Relaxed structures from a DFT study of these cases:
- an N vacancy with added 2 H near the interface of SiO2 on GaN(1-100)
- an N vacancy near the interface of SiO2 on GaN(1-100)

They can include metastable forms and reference structures, such as a clean host or a free molecule. Learned potentials proposed many of the starting structures, and made any amorphous part.

A periodic cell (Ga80H6N79O70Si35, charge +1), relaxed in r2SCAN:
270
Lattice="12.7344 0 0 0 10.3688 0 -0.7418 0.9081 25.2844" pbc="T T T"
N 10.894 4.699 0.408
Ga 10.908 2.723 0.586
N 4.577 4.842 0.62
Ga 10.935 7.928 0.631
Ga 1.399 8.038 0.613
N 10.857 9.883 0.621
N 1.471 10.027 0.589
Ga 1.407 2.791 0.668
N 7.715 4.61 0.695
N 1.4 4.744 0.656
Ga 7.744 8.012 0.674
Ga 4.599 2.883 0.789
Ga 4.555 8.065 0.797
N 4.627 10.018 0.811
Ga 7.738 2.695 0.934
N 7.703 9.98 0.885
Ga 12.524 0.233 1.479
Ga 9.339 5.361 1.542
Ga 12.488 5.419 1.461
N 12.516 2.183 1.558
Ga 6.172 5.427 1.648
Ga 2.971 5.477 1.585
N 9.346 7.307 1.609
N 12.547 7.37 1.571
Ga 9.351 0.206 1.706
Ga 2.993 0.282 1.681
N 2.986 2.232 1.666
N 9.41 2.151 1.715
N 2.929 7.418 1.666
N 6.167 7.37 1.667
Ga 6.154 0.266 1.822
N 6.117 2.204 1.819
N 12.506 4.781 3.335
Ga 12.513 2.819 3.399
N 2.975 4.807 3.423
N 9.347 4.769 3.408
Ga 9.349 7.968 3.445
Ga 12.529 8.004 3.406
N 12.528 9.968 3.357
Ga 9.374 2.818 3.509
Ga 2.97 2.852 3.487
N 6.155 4.798 3.483
Ga 2.948 8.024 3.491
Ga 6.163 8 3.504
N 9.351 9.925 3.508
N 2.971 9.98 3.486
Ga 6.152 2.85 3.593
N 6.151 9.947 3.595
Ga 1.354 5.426 4.32
Ga 10.946 5.416 4.328
Ga 1.354 0.247 4.35
Ga 4.544 0.247 4.443
Ga 7.771 0.226 4.437
Ga 10.963 0.221 4.359
N 1.359 2.202 4.362
N 4.54 2.2 4.445
N 7.777 2.185 4.437
N 10.964 2.177 4.396
Ga 4.552 5.441 4.387
Ga 7.769 5.42 4.378
N 1.357 7.376 4.387
N 4.55 7.386 4.407
N 7.763 7.364 4.405
N 10.953 7.365 4.364
Ga 1.365 2.833 6.198
Ga 10.94 2.828 6.218
N 1.367 4.788 6.173
N 4.567 4.793 6.226
N 7.76 4.784 6.221
N 10.933 4.782 6.182
Ga 1.373 8.015 6.218
Ga 4.557 8.018 6.245
Ga 7.751 8.011 6.239
Ga 10.944 8.008 6.2
N 1.367 9.971 6.194
N 10.943 9.962 6.204
Ga 4.556 2.841 6.259
Ga 7.765 2.831 6.258
N 4.549 9.967 6.262
N 7.754 9.961 6.263
N 2.951 2.193 7.131
N 12.52 2.19 7.138
Ga 2.957 5.431 7.111
Ga 6.167 5.428 7.142
Ga 9.354 5.422 7.132
Ga 12.517 5.423 7.114
N -0.209 7.373 7.148
N 9.355 7.373 7.134
Ga -0.21 10.605 7.126
Ga 2.947 10.609 7.14
Ga 9.357 10.608 7.136
N 6.163 2.196 7.16
N 9.357 2.193 7.172
N 2.962 7.382 7.159
N 6.152 7.379 7.171
Ga 6.149 10.607 7.153
Ga 2.964 2.832 8.949
N 2.966 4.785 8.945
Ga -0.223 2.836 8.957
Ga 6.165 2.844 8.984
Ga 9.339 2.836 9.005
N -0.223 4.788 8.965
N 6.176 4.798 8.992
N 9.349 4.784 8.982
Ga -0.196 8.01 8.98
Ga 2.967 8.027 9.003
Ga 6.141 8.018 9.011
Ga 9.35 8.027 8.955
N -0.218 9.962 8.961
N 2.951 9.973 8.974
N 6.14 9.967 8.984
N 9.339 9.981 8.975
N 1.367 2.174 9.845
N 4.566 2.186 9.863
N 10.935 2.21 9.93
Ga 1.379 5.448 9.852
Ga 4.555 5.442 9.862
Ga 7.775 5.414 9.925
Ga 10.929 5.422 9.906
N 1.402 7.385 9.94
N 7.773 7.367 9.883
N 10.928 7.369 9.885
Ga 1.364 10.577 9.904
Ga 4.539 10.595 9.898
Ga 7.73 10.628 9.868
Ga 10.939 10.619 9.871
N 7.741 2.217 9.954
N 4.539 7.392 9.972
Ga 1.386 2.843 11.624
Ga 4.55 2.848 11.657
N 1.39 4.822 11.678
N 4.564 4.807 11.672
Ga 7.795 8.04 11.667
Ga 11.051 8.018 11.7
N 1.349 9.911 11.731
N 4.509 9.964 11.726
N 7.712 9.981 11.68
N 10.924 9.967 11.692
Ga 10.956 2.843 11.764
Ga 7.719 2.851 11.805
N 7.81 4.802 11.807
N 10.919 4.816 11.785
Ga 1.164 7.958 11.839
Ga 4.522 8.026 11.837
N 2.954 2.216 12.525
N -0.163 2.107 12.619
N 9.347 2.161 12.633
Ga 6.144 5.399 12.631
N 6.238 7.352 12.606
Ga 9.315 10.595 12.565
N 6.101 2.161 12.729
Ga -0.178 5.385 12.659
Ga 2.99 5.436 12.654
N 9.424 7.45 12.741
Ga -0.23 10.482 12.672
Ga 2.924 10.582 12.704
Ga 6.11 10.559 12.658
Ga 9.371 5.462 12.801
N 3.069 7.366 13.118
H 9.373 2.416 13.621
H 11.978 6.757 13.98
O -0.405 9.251 14.12
Si 0.054 2.767 14.223
Si 2.911 2.87 14.161
O -0.174 4.35 14.184
O 2.896 4.459 14.156
O 6.012 4.456 14.182
Si 6.29 7.979 14.248
O 6.053 9.559 14.192
O 9.172 9.824 14.195
H 2.786 10.282 14.185
Si 5.775 2.884 14.324
Si 9.133 8.24 14.315
O 9.52 5.045 14.617
O 1.517 2.316 14.788
O 4.3 2.375 14.824
Si 3.561 7.503 14.885
O 7.748 7.625 14.895
Si 11.895 7.933 14.891
O 5.142 7.088 14.959
O 11.665 1.956 15.075
O 6.74 2.282 15.443
O 10.313 7.846 15.392
O 3.653 8.953 15.676
O 2.725 6.533 15.891
Si 9.457 4.666 16.153
O -0.043 7.415 16.155
H 9.997 6.846 16.524
Si 11.441 2.292 16.635
O 10.546 3.633 16.704
O 8.037 4.182 16.685
Si 7.288 2.756 16.874
O 8.225 1.497 17.181
O 9.809 6.055 17.156
O 0.13 2.619 17.294
Si 3.896 9.216 17.272
O 10.763 1.052 17.402
Si 2.781 6.49 17.529
O 2.784 10.341 17.65
Si 0.109 7.712 17.731
O 0.336 9.306 17.801
O 3.674 7.763 17.969
O 5.282 9.693 17.994
O 6.282 3.037 18.079
O 3.429 5.149 18.148
Si 9.353 1.049 18.202
O 1.295 6.711 18.163
O 11.49 7.383 18.548
Si 1.499 10.102 18.597
O 9.067 9.947 18.731
Si 10.145 6.57 18.818
Si 0.474 2.569 18.873
O 0.979 1.092 19.249
O 1.583 3.655 19.158
O 8.87 7.451 19.186
O 4.085 2.801 19.3
Si 3.103 4.078 19.332
O 9.388 2.166 19.373
Si 5.675 2.595 19.507
Si 5.629 9.892 19.595
O 11.903 2.957 19.716
O 1.899 9.061 19.728
O 6.041 1.065 19.814
Si 8.548 8.907 19.843
O 10.378 5.461 19.946
O 6.946 9.029 20.034
Si 10.608 2.332 20.434
O 4.351 9.592 20.559
O 6.273 3.449 20.748
O 3.231 4.675 20.813
O 10.985 0.846 20.895
O 3.338 7.241 20.876
Si 2.967 8.79 20.885
O 8.161 5.233 21.192
O 5.526 5.904 21.235
O 9.456 9.084 21.181
Si 9.744 4.969 21.394
O 10.101 3.398 21.531
Si 3.924 5.92 21.531
Si 6.652 4.784 21.57
O 12.087 8.935 21.784
Si 10.757 9.879 21.784
O 2.098 9.115 22.193
O 10.361 5.711 22.716
Si 0.605 9.255 22.813
O 3.496 5.821 23.096
O 0.327 10.843 23.112
O 6.633 4.666 23.186
O 10.535 10.439 23.27
O 2.638 0.902 23.826
O 8.218 11.038 23.799
O 8.271 6.558 23.903
O 5.436 11.082 23.869
Si 9.874 6.446 24.103
O 5.637 6.841 24.135
O 0.547 8.393 24.169
Si 9.749 1.035 24.267
Si 1.101 1.281 24.251
O 10.095 2.6 24.349
O 0.778 2.843 24.347
Si 6.887 5.849 24.256
O 10.42 7.919 24.336
Si 4.044 6.64 24.368
Si 6.871 1.169 24.529
Si 4.039 1.31 24.487
O 4.089 2.906 24.528
O 3.479 8.119 24.509
H 7.079 8.724 24.451
O 6.985 2.741 24.652
H 0.69 6 24.977

A periodic cell (Ga80H6N79O70Si35, net moment 1 μB), relaxed in r2SCAN:
270
Lattice="12.7344 0 0 0 10.3688 0 -0.7418 0.9081 25.2844" pbc="T T T"
N 10.885 4.683 0.417
Ga 10.914 2.709 0.584
N 4.563 4.846 0.583
Ga 10.935 7.913 0.641
Ga 1.398 8.026 0.634
N 10.865 9.866 0.632
N 1.483 10.013 0.598
Ga 1.411 2.779 0.662
N 7.697 4.603 0.684
N 1.394 4.733 0.655
Ga 7.749 8.012 0.674
Ga 4.599 2.887 0.778
Ga 4.557 8.069 0.814
N 4.634 10.019 0.815
Ga 7.743 2.693 0.93
N 7.711 9.986 0.882
Ga 12.532 0.222 1.482
Ga 9.329 5.35 1.536
Ga 12.482 5.406 1.463
N 12.524 2.172 1.561
Ga 6.161 5.425 1.629
Ga 2.969 5.469 1.578
N 9.343 7.298 1.617
N 12.545 7.356 1.588
Ga 9.361 0.199 1.707
Ga 3 0.28 1.685
N 9.414 2.143 1.714
N 2.991 2.23 1.665
N 2.932 7.41 1.679
N 6.17 7.369 1.67
Ga 6.162 0.266 1.821
N 6.119 2.204 1.812
N 12.515 4.771 3.34
Ga 12.525 2.81 3.401
N 2.983 4.801 3.419
N 9.355 4.763 3.407
Ga 12.537 7.994 3.417
N 12.542 9.958 3.361
Ga 2.98 2.846 3.488
Ga 9.386 2.811 3.508
N 6.16 4.796 3.473
Ga 2.954 8.016 3.501
Ga 6.172 7.993 3.507
Ga 9.36 7.96 3.452
N 9.365 9.918 3.51
N 2.983 9.974 3.489
Ga 6.162 2.848 3.588
N 6.164 9.943 3.592
Ga 1.364 5.417 4.327
Ga 10.956 5.408 4.333
Ga 1.367 0.239 4.356
Ga 4.558 0.241 4.443
Ga 7.784 0.221 4.436
Ga 10.977 0.213 4.364
N 1.371 2.194 4.366
N 4.552 2.195 4.441
N 7.787 2.18 4.432
N 10.976 2.169 4.398
Ga 4.559 5.435 4.387
Ga 7.777 5.413 4.376
N 1.365 7.368 4.401
N 4.556 7.38 4.412
N 7.772 7.357 4.405
N 10.964 7.356 4.376
Ga 1.382 2.825 6.205
Ga 10.962 2.821 6.223
N 1.382 4.779 6.179
N 4.579 4.786 6.224
N 7.782 4.778 6.219
N 10.956 4.776 6.187
Ga 1.387 8.007 6.234
Ga 7.771 8.002 6.238
Ga 10.969 7.999 6.215
N 1.387 9.962 6.196
N 10.967 9.954 6.205
Ga 4.573 2.833 6.258
Ga 7.786 2.825 6.257
Ga 4.567 8.009 6.253
N 4.568 9.959 6.258
N 7.775 9.954 6.257
N -0.195 2.182 7.145
N 2.971 2.183 7.131
Ga -0.198 5.417 7.135
Ga 2.97 5.42 7.124
Ga 6.184 5.42 7.137
Ga 9.38 5.414 7.143
N 9.376 7.364 7.128
Ga -0.188 10.595 7.137
Ga 2.969 10.598 7.141
Ga 6.171 10.599 7.149
Ga 9.379 10.602 7.134
N 6.184 2.187 7.151
N 9.378 2.189 7.172
N -0.184 7.368 7.178
N 2.972 7.371 7.178
N 6.167 7.37 7.157
Ga -0.195 2.832 8.97
Ga 2.989 2.823 8.953
Ga 6.195 2.832 8.98
Ga 9.373 2.838 9.012
N -0.196 4.784 8.98
N 2.983 4.778 8.956
N 6.2 4.785 8.976
N 9.389 4.783 8.992
Ga -0.166 7.999 9.03
Ga 2.983 8.005 9.03
Ga 6.165 8.009 8.997
Ga 9.38 8.014 8.951
N -0.188 9.952 8.968
N 2.982 9.951 8.966
N 6.172 9.959 8.973
N 9.371 9.971 8.964
N 1.398 2.156 9.842
N 7.791 7.36 9.85
N 4.595 2.173 9.852
N 7.774 2.206 9.941
N 10.965 2.217 9.942
Ga 1.397 5.417 9.904
Ga 4.586 5.426 9.862
Ga 7.798 5.407 9.915
N 10.953 7.358 9.894
Ga 1.404 10.567 9.897
Ga 4.572 10.582 9.89
Ga 7.765 10.62 9.865
Ga 10.962 10.632 9.865
Ga 10.968 5.409 9.962
N 1.422 7.364 10.032
N 4.571 7.375 9.96
Ga 1.431 2.805 11.634
Ga 7.826 8.032 11.638
Ga 4.596 2.834 11.652
N 1.417 4.749 11.699
N 4.603 4.792 11.668
Ga 11.013 8.087 11.692
N 1.427 9.935 11.722
N 4.56 9.942 11.705
N 7.754 9.976 11.67
N 10.938 10.018 11.677
Ga 7.76 2.843 11.797
Ga 10.997 2.834 11.8
N 7.836 4.784 11.77
N 10.989 4.8 11.839
Ga 4.588 8.007 11.824
Ga 1.367 8.015 11.943
N 3.011 2.191 12.523
N -0.11 2.084 12.635
Ga 3.015 5.394 12.639
Ga 6.194 5.376 12.635
N 6.284 7.332 12.579
N 9.416 7.437 12.639
Ga -0.185 10.49 12.638
Ga 6.156 10.537 12.643
Ga 9.339 10.6 12.595
N 6.143 2.132 12.701
N 9.374 2.166 12.66
Ga 2.998 10.581 12.711
Ga -0.099 5.245 12.838
Ga 9.392 5.457 12.788
N 3.092 7.356 13.078
H 0.2 6.776 13.172
H 9.378 2.446 13.644
O -0.183 9.309 14.035
O 2.922 4.426 14.146
Si 2.973 2.838 14.162
O 6.054 4.403 14.163
Si 6.371 7.959 14.227
O 6.09 9.533 14.168
O 9.275 9.761 14.186
H 2.907 10.215 14.179
Si 0.123 2.631 14.287
Si 5.838 2.83 14.308
O -0.203 4.191 14.32
Si 9.262 8.154 14.264
O 9.242 5.182 14.582
O 1.616 2.241 14.812
O 4.359 2.346 14.818
O 5.204 7.037 14.885
Si 3.627 7.466 14.876
O 7.832 7.632 14.859
O 10.584 7.716 15.064
O 11.843 1.726 15.159
O 6.786 2.162 15.403
Si 11.83 8.755 15.369
O 3.768 8.88 15.698
O 2.792 6.458 15.828
O 10.141 3.357 16.143
Si 9.244 4.698 16.11
O 0.125 7.797 16.178
H 11.358 9.806 16.25
Si 11.296 2.353 16.547
O 7.81 4.179 16.647
Si 7.223 2.699 16.866
O 8.163 1.469 17.281
O -0.234 3.114 17.301
O 9.742 5.694 17.283
Si 3.777 9.156 17.311
O 2.577 10.242 17.433
O 10.757 1.17 17.489
Si 2.726 6.365 17.461
Si 0.112 7.56 17.779
O 6.127 2.894 18.022
O 1.204 6.387 18.011
O 3.439 7.72 17.987
O 3.452 5.063 18.091
O 5.063 9.638 18.203
Si 9.342 1.062 18.26
O 11.446 7.185 18.439
O 0.474 8.962 18.472
Si 1.503 10.171 18.642
Si 10.079 6.393 18.696
O 9.176 9.923 18.733
O 0.701 1.161 18.789
Si 0.299 2.708 18.776
O 1.544 3.617 19.121
O 8.885 7.396 19.128
Si 3.055 4.05 19.31
O 4.008 2.752 19.376
O 9.347 2.154 19.454
Si 5.608 2.553 19.507
Si 5.647 9.843 19.738
Si 8.623 8.841 19.788
O 5.984 1.045 19.906
O 11.881 2.987 19.852
O 2.371 9.867 19.941
O 10.338 5.434 19.987
O 7.028 9.028 19.978
Si 10.569 2.337 20.509
O 6.224 3.5 20.678
O 3.214 7.316 20.729
O 3.155 4.744 20.755
O 4.625 9.429 20.943
O 10.971 0.847 20.957
Si 3.079 8.905 20.999
O 8.105 5.263 21.231
O 5.459 5.961 21.176
O 9.485 9.027 21.167
Si 9.695 4.968 21.401
Si 3.845 6.017 21.427
Si 6.578 4.827 21.527
O 10.012 3.387 21.6
O 12.092 8.906 21.797
Si 10.754 9.843 21.785
O 2.078 8.983 22.254
O 10.338 5.694 22.733
Si 0.59 9.2 22.841
O 3.456 5.945 23.014
O 0.339 10.797 23.131
O 6.518 4.687 23.152
O 10.536 10.377 23.292
O 2.652 0.878 23.821
O 8.231 11.038 23.803
O 8.247 6.524 23.907
O 5.45 11.088 23.875
Si 9.852 6.425 24.104
O 5.623 6.867 24.143
Si 6.848 5.839 24.236
O 0.504 8.353 24.209
Si 9.769 1.007 24.268
Si 1.114 1.253 24.252
O 0.793 2.816 24.349
Si 4.025 6.674 24.33
O 10.132 2.567 24.361
O 10.391 7.898 24.354
Si 6.886 1.18 24.525
Si 4.047 1.304 24.486
O 4.083 2.9 24.523
O 3.471 8.152 24.522
H 7.098 8.721 24.452
O 7.005 2.755 24.637
H 0.679 5.996 24.978

A periodic cell (Ga80H6N79O70Si35, charge -2, net moment 1 μB), relaxed in r2SCAN:
270
Lattice="12.7344 0 0 0 10.3688 0 -0.7418 0.9081 25.2844" pbc="T T T"
N 10.878 4.697 0.392
Ga 10.907 2.724 0.575
N 1.391 4.747 0.64
N 4.562 4.862 0.577
Ga 10.927 7.926 0.634
Ga 1.391 8.04 0.632
N 10.854 9.88 0.618
N 1.481 10.027 0.578
Ga 1.405 2.792 0.653
N 7.692 4.618 0.67
Ga 7.74 8.025 0.662
Ga 4.595 2.901 0.775
Ga 4.551 8.084 0.808
N 4.63 10.036 0.797
Ga 7.738 2.708 0.924
N 7.704 10 0.865
Ga 12.526 0.234 1.477
N 12.517 2.185 1.544
Ga 9.326 5.363 1.533
Ga 12.477 5.417 1.458
Ga 6.157 5.438 1.634
Ga 2.963 5.481 1.577
N 9.331 7.312 1.596
N 12.538 7.37 1.571
Ga 9.352 0.212 1.702
Ga 2.995 0.294 1.679
N 2.986 2.244 1.651
N 9.408 2.157 1.702
N 2.928 7.423 1.663
N 6.164 7.383 1.655
Ga 6.156 0.279 1.815
N 6.115 2.218 1.801
N 12.507 4.78 3.327
N 12.534 9.967 3.345
Ga 12.517 2.82 3.395
N 2.977 4.81 3.409
N 9.343 4.771 3.395
Ga 9.342 7.969 3.439
Ga 12.528 8.003 3.409
Ga 9.375 2.822 3.505
Ga 2.972 2.857 3.484
N 6.151 4.805 3.466
Ga 2.95 8.025 3.493
Ga 6.162 8.003 3.501
N 9.351 9.927 3.495
N 2.977 9.983 3.474
Ga 6.153 2.857 3.587
N 6.154 9.952 3.577
Ga 1.36 0.248 4.349
Ga 1.356 5.425 4.324
Ga 10.945 5.414 4.326
N 10.947 7.363 4.344
Ga 4.55 0.249 4.44
Ga 7.772 0.23 4.434
Ga 10.965 0.222 4.353
N 1.364 2.203 4.353
N 4.544 2.203 4.433
N 7.777 2.188 4.425
N 10.967 2.178 4.384
Ga 4.55 5.442 4.39
Ga 7.767 5.421 4.379
N 1.36 7.376 4.379
N 4.551 7.387 4.4
N 7.758 7.365 4.392
Ga 1.374 2.833 6.2
Ga 10.946 2.828 6.216
N 1.376 4.786 6.172
N 4.568 4.791 6.222
N 7.766 4.783 6.218
N 10.939 4.781 6.175
Ga 1.385 8.012 6.218
Ga 4.561 8.013 6.25
Ga 7.748 8.007 6.235
Ga 10.94 8.005 6.184
N 1.38 9.969 6.183
N 4.561 9.964 6.249
N 7.758 9.959 6.249
N 10.949 9.96 6.186
Ga 4.564 2.839 6.259
Ga 7.772 2.831 6.258
N -0.207 2.19 7.129
N 2.962 2.189 7.126
Ga 2.961 5.428 7.132
Ga 6.17 5.424 7.149
Ga 9.365 5.419 7.144
Ga 12.524 5.418 7.124
N -0.209 7.367 7.106
N 9.353 7.369 7.106
Ga -0.203 10.605 7.116
Ga 2.963 10.603 7.138
Ga 9.363 10.607 7.128
N 6.171 2.19 7.153
N 9.365 2.194 7.164
N 2.97 7.379 7.162
N 6.153 7.375 7.166
Ga 6.158 10.601 7.157
Ga -0.216 7.998 8.935
Ga 9.353 8.016 8.938
N -0.205 9.96 8.936
Ga -0.212 2.842 8.96
Ga 2.981 2.83 8.954
Ga 6.179 2.833 8.988
Ga 9.358 2.841 9.011
N -0.212 4.787 8.968
N 2.972 4.782 8.962
N 6.183 4.786 8.986
N 9.374 4.784 8.992
Ga 2.979 8.011 9.03
Ga 6.143 8.004 9.022
N 2.978 9.959 8.959
N 6.158 9.956 8.977
N 9.351 9.976 8.95
N 1.381 2.18 9.835
N 10.918 7.362 9.829
N 4.581 2.164 9.856
N 7.76 2.205 9.944
N 10.952 2.222 9.931
Ga 1.377 5.425 9.91
Ga 4.567 5.425 9.89
Ga 7.785 5.406 9.924
N 1.383 7.365 9.892
N 7.776 7.359 9.859
Ga 1.39 10.592 9.868
Ga 4.561 10.57 9.908
Ga 7.753 10.616 9.868
Ga 10.948 10.631 9.853
Ga 10.96 5.423 9.96
N 4.554 7.374 9.997
Ga 1.418 2.84 11.633
Ga 4.573 2.823 11.659
N 1.402 4.795 11.725
N 4.594 4.774 11.689
Ga 7.859 8.023 11.654
Ga 11.115 8.049 11.669
Ga 0.86 8.066 11.67
N 1.393 9.933 11.669
N 4.56 9.917 11.723
N 7.754 9.971 11.673
N 10.927 10.015 11.651
Ga 7.748 2.842 11.802
Ga 10.993 2.857 11.789
N 7.833 4.783 11.782
N 11.003 4.813 11.844
Ga 4.585 7.975 11.903
N 2.983 2.151 12.508
N -0.126 2.086 12.616
N 9.37 2.17 12.649
N 6.342 7.323 12.632
N 9.481 7.442 12.627
Ga -0.203 10.507 12.608
Ga 9.353 10.602 12.568
N 6.131 2.119 12.711
Ga 3.012 5.428 12.702
Ga 6.187 5.374 12.65
Ga 2.953 10.507 12.689
Ga 6.153 10.518 12.652
Ga 9.408 5.465 12.776
Ga -0.103 5.281 12.938
N 3.335 7.264 13.238
H 9.379 2.446 13.634
H 0.158 6.62 13.644
Si 2.929 2.782 14.144
O -0.149 9.43 14.082
O 2.839 4.363 14.151
O 6.012 4.389 14.178
Si 9.365 8.174 14.241
O 6.171 9.533 14.193
O 9.362 9.781 14.174
H 2.88 10.176 14.168
Si 0.092 2.577 14.277
Si 5.8 2.814 14.307
Si 6.481 7.961 14.274
O -0.267 4.115 14.355
O 9.249 5.142 14.574
O 1.581 2.162 14.803
O 4.324 2.314 14.81
Si 3.809 7.388 14.929
O 7.959 7.658 14.878
O 5.412 7.056 15.08
O 10.678 7.733 15.057
O 11.795 1.684 15.155
O 6.736 2.157 15.426
Si 11.906 8.786 15.38
O 3.831 8.834 15.738
O 2.986 6.367 15.897
Si 9.237 4.693 16.104
O 10.146 3.365 16.214
O 0.227 7.83 16.178
H 11.415 9.767 16.333
Si 11.299 2.335 16.541
O 7.8 4.175 16.647
Si 7.206 2.7 16.867
O 8.161 1.477 17.275
O -0.197 3.059 17.285
O 9.713 5.714 17.269
Si 3.809 9.126 17.329
O 10.759 1.167 17.51
Si 2.807 6.329 17.504
O 2.603 10.213 17.451
Si 0.182 7.523 17.76
O 1.257 6.331 17.983
O 6.135 2.881 18.054
O 3.457 7.711 18.052
O 3.518 5.045 18.194
O 5.086 9.624 18.235
Si 9.337 1.084 18.26
O 11.5 7.135 18.386
O 0.546 8.884 18.538
Si 10.108 6.399 18.666
Si 1.536 10.132 18.66
O 0.691 1.101 18.801
Si 0.319 2.657 18.761
O 9.153 9.958 18.762
O 1.582 3.543 19.107
O 8.941 7.424 19.117
O 9.346 2.188 19.447
Si 3.072 4.009 19.364
Si 5.639 2.524 19.541
O 4.037 2.721 19.456
O 11.902 2.977 19.833
Si 8.639 8.847 19.799
Si 5.666 9.815 19.765
O 6.018 1.015 19.938
O 10.349 5.445 19.967
O 7.042 8.988 20.006
O 2.421 9.888 19.964
Si 10.577 2.354 20.494
O 6.27 3.467 20.705
O 3.207 7.295 20.745
O 3.107 4.709 20.812
O 10.959 0.861 20.946
Si 3.094 8.889 21.012
O 4.649 9.389 20.972
O 8.107 5.277 21.207
O 5.435 5.914 21.16
O 9.494 9.033 21.179
Si 9.701 4.99 21.382
Si 3.826 5.989 21.445
Si 6.589 4.819 21.527
O 10.033 3.412 21.584
O -0.639 8.924 21.787
Si 10.759 9.862 21.786
O 2.078 8.974 22.253
O 10.335 5.723 22.71
Si 0.592 9.212 22.837
O 3.446 5.941 23.029
O 6.536 4.694 23.147
O 0.35 10.812 23.109
O 10.543 10.404 23.286
O 2.654 0.9 23.798
O 8.226 11.053 23.783
O 8.242 6.543 23.88
O 5.446 11.111 23.854
Si 9.847 6.445 24.093
O 5.619 6.872 24.11
Si 1.115 1.269 24.242
Si 6.849 5.854 24.231
O 0.496 8.368 24.2
Si 9.761 1.024 24.264
O 10.119 2.586 24.343
O 0.79 2.832 24.33
Si 4.024 6.685 24.335
O 10.379 7.921 24.333
H 7.071 8.741 24.437
Si 6.882 1.194 24.515
Si 4.045 1.323 24.477
O 4.08 2.92 24.511
O 3.479 8.168 24.506
O 7.002 2.768 24.627
H 0.676 6.014 24.965
